Relaxed surfaces of Ba2TeSi2Al2O8 (R-3)

Miller indices refer to the conventional cell with roughly a = 5.3 Å, c = 33.6 Å. A slab's termination, or an adsorbate's site, needn't be the most stable one. Unless it was free, the lattice is the bulk crystal's, which may come from another functional.

A (0001) slab (4 Al, 4 Ba, 16 O, 4 Si and 2 Te atoms), relaxed in r2SCAN:
30
Lattice="5.2384 0 0 0 9.0732 0 0 0 27.7626" pbc="T T F"
Te 5.201 9.019 8.083
Ba 2.591 1.119 9.847
Ba 5.231 6.434 10.056
O 1.697 3.403 11.495
O 4.227 4.215 11.486
O 2.283 5.981 11.506
O 4.842 1.484 11.659
O 3.941 8.118 11.661
O 1.25 8.489 11.671
Si 2.737 4.511 12.077
Al 0.116 3.055 12.193
Si 5.098 0.018 12.279
Al 2.488 7.498 12.395
O 2.756 4.587 13.669
O 0.149 3.079 13.901
O 5.089 9.019 13.861
O 2.482 7.511 14.093
Al 2.75 4.599 15.367
Si 0.14 3.007 15.484
Al 5.123 9.042 15.57
Si 2.501 7.587 15.686
O 0.396 1.54 16.103
O 3.989 3.609 16.092
O 1.297 3.98 16.101
O 2.956 6.117 16.257
O 1.011 7.882 16.276
O 3.541 8.695 16.268
Ba 0.007 5.663 17.707
Ba 2.648 1.905 17.915
Te 0.038 3.078 19.68

A (0001) slab (2 Al, 2 Ba, 8 O, 2 Si and 1 Te atoms), relaxed in r2SCAN with the first 7 atoms held:
15
Lattice="5.2384 0 0 -2.6192 4.5366 0 0 0 25.7365" pbc="T T F"
O -0.411 1.467 11.591
O 1.555 3.447 11.591
O -1.144 4.159 11.591
Si 0 0 12.179
Al 0 3.024 12.294
O 0 0 13.767
O 0 3.024 13.995
Te 0 0 8.042
Ba 2.619 1.512 9.708
Al 0 0 15.439
Si 0 3.024 15.56
O 0.353 1.557 16.206
O -1.448 3.452 16.206
O 1.094 4.064 16.206
Ba 2.619 1.512 17.64
